Relaxed structures: P63/mmc InGaO3(11-20) on Fm-3m AgBr(100)

1 cell of InGaO3(11-20) on 4 of AgBr(100), with [1-100] along [001]; the film is strained by −0.2% and −4.5% in the plane and +2.7% along its normal. The learned potential PET-MAD placed the film on the substrate, for up to three pairs of terminations. DFT then relaxed up to 6 Å on each side of the interface, with the rest of the substrate held and the rest of the film rigid, and the same atoms of each slab alone.

The interface (32 Ag, 32 Br, 22 Ga, 22 In and 66 O atoms), relaxed in r2SCAN+rVV10:
174
Lattice="4.0586 4.0586 0 -8.1172 8.1172 0 0 0 53.76" pbc="T T F"
Br -0.004 0.018 6.918
Br -4.062 4.076 6.918
Br -0.004 4.076 6.918
Br -4.062 8.135 6.918
Ag -2.031 2.046 7.216
Ag 2.028 2.046 7.216
Ag -6.089 6.104 7.216
Ag -2.031 6.104 7.216
Ag 0.006 0.01 9.776
Ag -4.052 4.068 9.776
Ag 0.006 4.068 9.776
Ag -4.052 8.127 9.776
Br -2.023 2.041 9.991
Br 2.035 2.041 9.991
Br -6.082 6.1 9.991
Br -2.023 6.1 9.991
Br 0 0 12.809
Ag -2.029 2.029 12.809
Ag 2.029 2.029 12.809
Br -4.059 4.059 12.809
Br 0 4.059 12.809
Ag -6.088 6.088 12.809
Ag -2.029 6.088 12.809
Br -4.059 8.117 12.809
Ag 0 0 15.678
Br -2.029 2.029 15.678
Br 2.029 2.029 15.678
Ag -4.059 4.059 15.678
Ag 0 4.059 15.678
Br -6.088 6.088 15.678
Br -2.029 6.088 15.678
Ag -4.059 8.117 15.678
Br 0 0 18.548
Ag -2.029 2.029 18.548
Ag 2.029 2.029 18.548
Br -4.059 4.059 18.548
Br 0 4.059 18.548
Ag -6.088 6.088 18.548
Ag -2.029 6.088 18.548
Br -4.059 8.117 18.548
Ag 0 0 21.418
Br -2.029 2.029 21.418
Br 2.029 2.029 21.418
Ag -4.059 4.059 21.418
Ag 0 4.059 21.418
Br -6.088 6.088 21.418
Br -2.029 6.088 21.418
Ag -4.059 8.117 21.418
Ag -2.011 2.037 24.185
Ag -6.057 6.109 24.185
Br -4 4.103 24.336
Br 0.027 4.055 24.329
Ag -1.956 6.127 24.285
Br -4.017 8.126 24.329
Ag -6.091 10.11 24.285
Br -4.069 12.152 24.335
Br -2.01 2.023 27.024
Br -6.027 6.125 27.024
Ag 3.909 3.955 27.25
Ag -3.902 4.261 27.246
Br -1.883 6.168 27.18
Br -6.115 10.053 27.177
Ag 0.048 4 27.641
Ag -3.942 8.126 27.641
O 0.005 2.484 29.636
O -2.422 8.173 29.636
In -2.109 2.198 29.749
O -3.631 3.886 29.677
O 0.009 5.334 29.658
In -6.196 6.228 29.75
O -5.273 8.169 29.657
O -3.825 11.81 29.678
Ga -1.115 6.842 29.793
Ga -6.782 9.293 29.793
In 0.212 3.905 31.307
O 2.202 4.717 31.264
O -4.656 5.978 31.264
In -3.844 7.967 31.307
O 1.998 2.03 31.382
Ga -3.224 4.727 31.356
O -1.969 6.18 31.382
Ga -4.665 11.402 31.358
O -1.859 3.418 31.505
O -3.356 10.037 31.505
O 0.124 5.367 33.019
O -5.307 8.055 33.018
In -1.867 1.94 33.073
O 0.163 2.638 33.109
O -3.947 4.085 33.057
In -5.938 5.987 33.075
Ga -1.195 6.718 33.087
O -2.575 8.017 33.107
Ga -6.657 9.374 33.089
O -4.022 12.123 33.059
O -1.931 3.323 34.767
In 0.121 4.001 34.768
Ga -3.253 4.686 34.766
O 2.174 4.678 34.768
O -4.606 6.016 34.767
O -1.888 6.051 34.766
In -3.939 8.058 34.767
O -5.99 10.065 34.769
O -3.273 10.098 34.767
Ga -4.625 11.429 34.769
In -1.908 1.971 36.474
O 0.145 2.649 36.474
O -3.917 4.022 36.472
O 0.098 5.352 36.474
In -5.968 6.028 36.473
Ga -1.224 6.715 36.472
O -8.02 8.035 36.475
O -2.577 8.046 36.473
O -5.302 8.069 36.473
Ga -6.654 9.4 36.475
O -1.931 3.323 38.179
In 0.121 4.001 38.18
Ga -3.253 4.686 38.178
O 2.174 4.678 38.18
O -4.606 6.016 38.179
O -1.888 6.051 38.178
In -3.939 8.058 38.179
O -5.99 10.065 38.181
O -3.273 10.098 38.179
Ga -4.625 11.429 38.181
In -1.908 1.971 39.886
O 0.145 2.649 39.886
O -3.917 4.022 39.884
O 0.098 5.352 39.886
In -5.968 6.028 39.885
Ga -1.224 6.715 39.884
O -8.02 8.035 39.887
O -2.577 8.046 39.886
O -5.302 8.069 39.885
Ga -6.654 9.4 39.887
O -1.931 3.323 41.592
In 0.121 4.001 41.592
Ga -3.253 4.686 41.59
O 2.174 4.678 41.592
O -4.606 6.016 41.592
O -1.888 6.051 41.59
In -3.939 8.058 41.591
O -5.99 10.065 41.593
O -3.273 10.098 41.591
Ga -4.625 11.429 41.593
O 0.077 5.36 43.248
O -5.301 8.1 43.249
In -1.956 1.997 43.281
O -3.844 4.013 43.309
In -5.996 6.075 43.278
Ga -1.205 6.753 43.256
Ga -6.693 9.383 43.259
O -3.947 12.016 43.311
O 0.112 2.624 43.352
O -2.563 8.066 43.353
O 2.044 4.55 44.829
O -4.492 6.133 44.826
Ga -3.172 4.76 44.982
O -1.697 5.986 44.987
O -5.927 9.874 44.991
Ga -4.699 11.348 44.984
O -1.941 3.286 45.087
In 0.018 4.087 45.115
In -4.027 8.159 45.115
O -3.227 10.117 45.087
Ga -0.979 6.919 46.498
Ga -6.859 9.155 46.501
O -3.986 4.401 46.647
In -5.706 5.828 46.586
In 2.349 5.765 46.588
O 3.778 4.043 46.651
O 0.209 2.574 46.779
O 0.27 5.573 46.811
O -5.513 7.905 46.812
O -2.516 7.965 46.78

The strained slab of P63/mmc InGaO3(11-20) alone (22 Ga, 22 In and 66 O atoms), relaxed in r2SCAN+rVV10:
110
Lattice="4.0586 4.0586 0 -8.1172 8.1172 0 0 0 30.72" pbc="T T F"
O -0.021 2.427 6.729
O -2.358 8.207 6.728
O 0.037 5.424 6.769
O -5.355 8.149 6.769
O -3.536 3.95 6.894
O -3.881 11.722 6.895
In -2.099 2.234 6.961
In -6.224 6.226 6.961
Ga -1.012 6.958 7.037
Ga -6.889 9.198 7.038
In 0.231 3.916 8.429
In -3.847 7.955 8.428
O 1.948 2.014 8.547
O 2.196 4.715 8.45
O -4.646 5.991 8.45
O -1.945 6.237 8.545
Ga -3.172 4.766 8.553
Ga -4.697 11.357 8.555
O -1.801 3.446 8.713
O -3.377 9.987 8.714
O -3.926 4.101 10.229
O 0.131 5.378 10.186
O -5.311 8.054 10.185
O -4.031 12.109 10.23
In -1.854 1.942 10.261
O 0.176 2.641 10.29
In -5.932 5.981 10.262
Ga -1.18 6.732 10.277
O -2.571 8.011 10.288
Ga -6.664 9.365 10.279
O -1.924 3.323 11.948
In 0.128 4 11.949
Ga -3.246 4.685 11.947
O 2.181 4.678 11.949
O -4.599 6.016 11.948
O -1.881 6.051 11.946
In -3.932 8.057 11.948
O -5.983 10.065 11.949
O -3.266 10.098 11.947
Ga -4.618 11.429 11.949
In -1.901 1.971 13.655
O 0.151 2.649 13.655
O -3.91 4.022 13.652
O 0.105 5.352 13.654
In -5.962 6.028 13.654
Ga -1.217 6.715 13.653
O -8.013 8.035 13.655
O -2.57 8.046 13.654
O -5.295 8.069 13.654
Ga -6.647 9.4 13.655
O -1.924 3.323 15.36
In 0.128 4 15.361
Ga -3.246 4.685 15.359
O 2.181 4.678 15.361
O -4.599 6.016 15.36
O -1.881 6.051 15.358
In -3.932 8.057 15.36
O -5.983 10.065 15.362
O -3.266 10.098 15.36
Ga -4.618 11.429 15.362
In -1.901 1.971 17.067
O 0.151 2.649 17.067
O -3.91 4.022 17.065
O 0.105 5.352 17.066
In -5.962 6.028 17.066
Ga -1.217 6.715 17.065
O -8.013 8.035 17.068
O -2.57 8.046 17.066
O -5.295 8.069 17.066
Ga -6.647 9.4 17.068
O -1.924 3.323 18.773
In 0.128 4 18.773
Ga -3.246 4.685 18.771
O 2.181 4.678 18.773
O -4.599 6.016 18.772
O -1.881 6.051 18.77
In -3.932 8.057 18.772
O -5.983 10.065 18.774
O -3.266 10.098 18.772
Ga -4.618 11.429 18.774
O 0.084 5.36 20.428
Ga -1.198 6.753 20.437
O -5.294 8.1 20.43
Ga -6.686 9.383 20.44
In -1.948 1.997 20.462
O 0.119 2.624 20.533
O -3.837 4.013 20.49
In -5.989 6.075 20.458
O -2.556 8.066 20.534
O -3.94 12.016 20.492
O 2.051 4.55 22.01
O -4.485 6.133 22.007
Ga -3.165 4.76 22.163
O -1.69 5.986 22.168
O -5.92 9.874 22.172
Ga -4.692 11.348 22.165
O -1.934 3.286 22.268
In 0.025 4.087 22.296
In -4.02 8.159 22.296
O -3.22 10.117 22.267
Ga -0.973 6.919 23.679
Ga -6.852 9.155 23.682
In -1.702 1.707 23.769
O 3.785 4.043 23.832
O -3.979 4.4 23.828
In -5.699 5.828 23.767
O 0.216 2.574 23.96
O 0.277 5.573 23.992
O -5.506 7.905 23.993
O -2.509 7.965 23.961
